Relaxed structures: Ru4FeAl3

A uniaxial stress strained Ru4FeAl3 along [001]. Positive strain is tensile. The atoms and the rest of the lattice relaxed, so that the only stress is the imposed one.

Ru4FeAl3 (P4/mmm), spin-polarized, relaxed in r2SCAN (VASP):
{"group": "P4/mmm", "cell": {"a": 4.196, "c": 5.966}, "sites": [["Al", "1b", 0, 0, 0.5], ["Al", "1c", 0.5, 0.5, 0], ["Al", "1d", 0.5, 0.5, 0.5], ["Fe", "1a", 0, 0, 0], ["Ru", "4i", 0, 0.5, 0.2468]]}

Ru4FeAl3 (P4/mmm), -0.75% uniaxial strain along [001], spin-polarized, relaxed in PBEsol (Quantum ESPRESSO):
{"group": "P4/mmm", "cell": {"a": 4.187, "c": 5.895}, "sites": [["Al", "1b", 0, 0, 0.5], ["Al", "1c", 0.5, 0.5, 0], ["Al", "1d", 0.5, 0.5, 0.5], ["Fe", "1a", 0, 0, 0], ["Ru", "4i", 0, 0.5, 0.2456]]}

Ru4FeAl3 (P4/mmm), -0.75% uniaxial strain along [001], spin-polarized, relaxed in r2SCAN (VASP):
{"group": "P4/mmm", "cell": {"a": 4.206, "c": 5.92}, "sites": [["Al", "1b", 0, 0, 0.5], ["Al", "1c", 0.5, 0.5, 0], ["Al", "1d", 0.5, 0.5, 0.5], ["Fe", "1a", 0, 0, 0], ["Ru", "4i", 0, 0.5, 0.2469]]}

Ru4FeAl3 (P4/mmm), -1.5% uniaxial strain along [001], spin-polarized, relaxed in PBEsol (Quantum ESPRESSO):
{"group": "P4/mmm", "cell": {"a": 4.197, "c": 5.851}, "sites": [["Al", "1b", 0, 0, 0.5], ["Al", "1c", 0.5, 0.5, 0], ["Al", "1d", 0.5, 0.5, 0.5], ["Fe", "1a", 0, 0, 0], ["Ru", "4i", 0, 0.5, 0.2457]]}

Ru4FeAl3 (P4/mmm), -1.5% uniaxial strain along [001], spin-polarized, relaxed in r2SCAN (VASP):
{"group": "P4/mmm", "cell": {"a": 4.216, "c": 5.876}, "sites": [["Al", "1b", 0, 0, 0.5], ["Al", "1c", 0.5, 0.5, 0], ["Al", "1d", 0.5, 0.5, 0.5], ["Fe", "1a", 0, 0, 0], ["Ru", "4i", 0, 0.5, 0.247]]}

Ru4FeAl3 (P4/mmm), -2.25% uniaxial strain along [001], spin-polarized, relaxed in PBEsol (Quantum ESPRESSO):
{"group": "P4/mmm", "cell": {"a": 4.207, "c": 5.806}, "sites": [["Al", "1b", 0, 0, 0.5], ["Al", "1c", 0.5, 0.5, 0], ["Al", "1d", 0.5, 0.5, 0.5], ["Fe", "1a", 0, 0, 0], ["Ru", "4i", 0, 0.5, 0.2458]]}

Ru4FeAl3 (P4/mmm), -2.25% uniaxial strain along [001], spin-polarized, relaxed in r2SCAN (VASP):
{"group": "P4/mmm", "cell": {"a": 4.226, "c": 5.831}, "sites": [["Al", "1b", 0, 0, 0.5], ["Al", "1c", 0.5, 0.5, 0], ["Al", "1d", 0.5, 0.5, 0.5], ["Fe", "1a", 0, 0, 0], ["Ru", "4i", 0, 0.5, 0.2471]]}

Ru4FeAl3 (P4/mmm), -2.25% uniaxial strain along [001], other dimensions held, spin-polarized, relaxed in PBEsol (Quantum ESPRESSO):
{"group": "P4/mmm", "cell": {"a": 4.176, "c": 5.806}, "sites": [["Al", "1b", 0, 0, 0.5], ["Al", "1c", 0.5, 0.5, 0], ["Al", "1d", 0.5, 0.5, 0.5], ["Fe", "1a", 0, 0, 0], ["Ru", "4i", 0, 0.5, 0.2459]]}

Ru4FeAl3 (P4/mmm), -2.25% uniaxial strain along [001], other dimensions held, spin-polarized, relaxed in r2SCAN (VASP):
{"group": "P4/mmm", "cell": {"a": 4.196, "c": 5.831}, "sites": [["Al", "1b", 0, 0, 0.5], ["Al", "1c", 0.5, 0.5, 0], ["Al", "1d", 0.5, 0.5, 0.5], ["Fe", "1a", 0, 0, 0], ["Ru", "4i", 0, 0.5, 0.247]]}
